Relaxed structures: Mg0.1875Zn0.8125O/ZnO on ZnO(0001)

Each layer is strained to the substrate's lattice, and an alloy is one quasirandom cell.

A superlattice of the two layers (Mg4O48Zn44), relaxed in r2SCAN:
96
Lattice="6.456 0 0 -3.228 5.5911 0 0 0 31.2351" pbc="T T T"
O 0 1.866 0.665
O 3.228 1.881 0.662
O -1.625 4.657 0.663
O 1.625 4.657 0.663
Zn 1.623 0.931 1.285
Zn 4.832 0.931 1.285
Zn 0 3.74 1.282
Mg 3.228 3.732 1.278
O 3.228 3.725 3.237
O 1.617 0.929 3.263
O 4.839 0.929 3.263
O 0 3.724 3.261
Zn 0 1.86 3.89
Zn 3.228 1.871 3.896
Zn -1.619 4.652 3.888
Zn 1.619 4.652 3.888
O 0 1.86 5.867
O 3.228 1.862 5.872
O -1.616 4.653 5.861
O 1.616 4.653 5.861
Zn 1.613 0.921 6.495
Zn 4.843 0.921 6.495
Zn 0 3.728 6.494
Zn 3.228 3.729 6.503
O 1.613 0.945 8.468
O 4.844 0.945 8.468
O 0 3.713 8.467
O 3.228 3.713 8.478
Mg 3.228 1.848 9.07
Mg 0 1.855 9.074
Zn -1.609 4.671 9.081
Zn 1.609 4.671 9.081
O 0 1.866 11.034
O 3.228 1.887 11.03
O -1.624 4.66 11.06
O 1.624 4.66 11.06
Zn 1.625 0.942 11.675
Zn 4.831 0.942 11.675
Zn 0 3.734 11.674
Mg 3.228 3.731 11.674
O 3.228 3.726 13.632
O 1.617 0.929 13.65
O 4.839 0.93 13.65
O 0 3.723 13.651
Zn 0 1.858 14.279
Zn 3.228 1.869 14.286
Zn -1.618 4.653 14.28
Zn 1.618 4.653 14.28
O 0 1.86 16.256
O 3.228 1.863 16.259
O -1.615 4.656 16.256
O 1.615 4.656 16.256
Zn 1.614 0.928 16.888
Zn 4.842 0.928 16.888
Zn 0 3.724 16.887
Zn 3.228 3.726 16.891
O 1.614 0.93 18.864
O 4.842 0.93 18.864
O 0 3.726 18.863
O 3.228 3.726 18.866
Zn 0 1.863 19.496
Zn 3.228 1.862 19.497
Zn -1.613 4.658 19.497
Zn 1.613 4.658 19.497
O 0 1.864 21.473
O 3.228 1.864 21.473
O -1.614 4.659 21.473
O 1.614 4.659 21.473
Zn 1.614 0.932 22.105
Zn 4.842 0.932 22.105
Zn 0 3.727 22.105
Zn 3.228 3.727 22.104
O 1.614 0.933 24.081
O 4.842 0.933 24.081
O 0 3.729 24.081
O 3.228 3.729 24.08
Zn 0 1.865 24.71
Zn 3.228 1.865 24.711
Zn -1.614 4.66 24.711
Zn 1.614 4.66 24.711
O 0 1.865 26.686
O 3.228 1.866 26.687
O -1.615 4.66 26.687
O 1.615 4.66 26.687
Zn 1.614 0.934 27.315
Zn 4.842 0.934 27.315
Zn 0 3.729 27.316
Zn 3.228 3.729 27.32
O 1.613 0.934 29.29
O 4.843 0.934 29.289
O 0 3.728 29.291
O 3.228 3.73 29.299
Zn 0 1.865 29.924
Zn 3.228 1.86 29.923
Zn -1.609 4.665 29.922
Zn 1.609 4.665 29.922
